Relaxed structures: Fm-3m NbC(100) on Pm-3m Sc3InN(100)

2 cells of NbC(100) on 1 of Sc3InN(100), with [010] along [010]; the film is strained by −0.5% and −0.5% in the plane and +0.3% along its normal. The learned potential PET-MAD placed the film on the substrate, for up to three pairs of terminations. DFT then relaxed up to 6 Å on each side of the interface, with the rest of the substrate held and the rest of the film rigid, and the same atoms of each slab alone.

The interface (12 C, 3 In, 3 N, 12 Nb and 9 Sc atoms), relaxed in r2SCAN+rVV10:
39
Lattice="4.453 0 0 0 4.453 0 0 0 38.4" pbc="T T F"
Sc 2.228 2.226 6.905
In 4.452 4.449 6.992
Sc 0.002 2.224 9.072
N 2.226 2.222 9.086
Sc 2.229 4.449 9.073
Sc 2.229 2.228 11.297
In 0 4.45 11.334
Sc 2.227 0 13.518
Sc 0 2.227 13.518
N 2.227 2.227 13.518
In 0 0 15.723
Sc 2.226 2.226 15.741
N 2.226 2.226 17.929
Sc 2.226 0 18.004
Sc 0 2.226 18.004
C 0 2.226 20.242
Nb 2.226 2.226 20.223
C 2.226 4.452 20.242
Nb 0 4.452 20.393
Nb 0 2.226 22.496
C 2.226 2.226 22.51
C 0 4.452 22.506
Nb 2.226 4.452 22.496
Nb 0 4.452 24.734
Nb 2.226 2.226 24.757
C 4.452 2.226 24.768
C 2.226 4.452 24.768
Nb 0 2.226 27.015
C 2.227 2.226 27.015
C 0 4.452 27.015
Nb 2.227 4.452 27.015
Nb 4.452 0 29.214
Nb 2.225 2.226 29.214
C 2.225 0 29.266
C 4.452 2.226 29.266
Nb 2.226 0.002 31.336
Nb 0 2.228 31.336
C 0.001 0 31.557
C 2.227 2.226 31.557

The slab of Pm-3m Sc3InN(100) alone (3 In, 3 N and 9 Sc atoms), relaxed in r2SCAN+rVV10:
15
Lattice="4.453 0 0 0 4.453 0 0 0 25.6" pbc="T T F"
Sc 2.228 2.226 7.237
In 4.452 4.449 7.324
Sc 0.002 2.224 9.404
N 2.226 2.222 9.418
Sc 2.229 4.449 9.405
Sc 2.229 2.228 11.629
In 0 4.45 11.666
Sc 2.227 0 13.85
Sc 0 2.227 13.85
N 2.227 2.227 13.85
In 0.002 0 16.095
Sc 2.226 2.23 16.068
N 2.222 2.229 18.252
Sc 2.225 0.003 18.363
Sc 4.448 2.229 18.363

The strained slab of Fm-3m NbC(100) alone (12 C and 12 Nb atoms), relaxed in r2SCAN+rVV10:
24
Lattice="4.453 0 0 0 4.453 0 0 0 25.6" pbc="T T F"
C 0.006 2.22 7.137
C 2.233 4.446 7.137
Nb 2.233 2.22 7.322
Nb 0.006 4.447 7.322
C 2.233 2.22 9.4
C 0.006 4.447 9.4
Nb 0.006 2.22 9.46
Nb 2.233 4.447 9.46
Nb 2.233 2.22 11.633
Nb 0.007 4.447 11.633
C 0.007 2.22 11.691
C 2.233 4.446 11.691
Nb 0.007 2.22 13.931
C 2.233 2.22 13.931
C 0.007 4.446 13.931
Nb 2.233 4.446 13.931
Nb 2.232 2.22 16.13
Nb 0.006 4.447 16.13
C 0.006 2.22 16.182
C 2.232 4.447 16.182
Nb 0.007 2.223 18.252
Nb 2.233 4.449 18.252
C 2.234 2.22 18.473
C 0.008 4.447 18.473

The interface (12 C, 3 In, 3 N, 12 Nb and 9 Sc atoms), relaxed in r2SCAN+rVV10:
39
Lattice="4.453 0 0 0 4.453 0 0 0 38.4" pbc="T T F"
Sc 4.452 2.221 6.829
Sc 2.227 4.449 6.829
N 2.226 2.219 6.936
Sc 2.229 2.228 9.119
In 0.002 4.45 9.093
Sc 2.227 0 11.34
Sc 0 2.227 11.34
N 2.227 2.227 11.34
In 4.452 0 13.562
Sc 2.226 2.227 13.563
Sc 2.225 0 15.795
N 2.225 2.227 15.765
Sc 4.452 2.227 15.794
In 4.452 0 17.924
Sc 2.225 2.227 17.997
C 2.224 2.227 20.271
C 4.45 0 20.402
Nb 2.224 0 20.453
Nb 4.451 2.227 20.453
C 2.223 0 22.582
Nb 4.451 0 22.629
Nb 2.224 2.227 22.595
C 4.452 2.227 22.582
Nb 2.224 0 24.815
Nb 4.451 2.227 24.815
C 4.45 0.001 24.877
C 2.225 2.227 24.856
C 2.224 0.001 27.107
Nb 4.45 0.001 27.107
Nb 2.224 2.227 27.107
C 4.45 2.227 27.107
Nb 2.223 0.001 29.306
Nb 4.449 2.228 29.306
C 4.449 0.001 29.358
C 2.223 2.228 29.358
Nb 4.45 0.003 31.427
Nb 2.224 2.23 31.427
C 2.225 0.001 31.648
C 4.451 2.228 31.648

The slab of Pm-3m Sc3InN(100) alone (3 In, 3 N and 9 Sc atoms), relaxed in r2SCAN+rVV10:
15
Lattice="4.453 0 0 0 4.453 0 0 0 25.6" pbc="T T F"
Sc 4.452 2.221 7.238
Sc 2.227 4.449 7.238
N 2.226 2.219 7.345
Sc 2.229 2.228 9.528
In 0.002 4.45 9.502
Sc 2.227 0 11.749
Sc 0 2.227 11.749
N 2.227 2.227 11.749
In 0 0 13.958
Sc 2.226 2.227 13.975
Sc 2.226 0.001 16.217
N 2.226 2.228 16.198
Sc 4.452 2.228 16.217
In 0 0.001 18.291
Sc 2.226 2.227 18.414
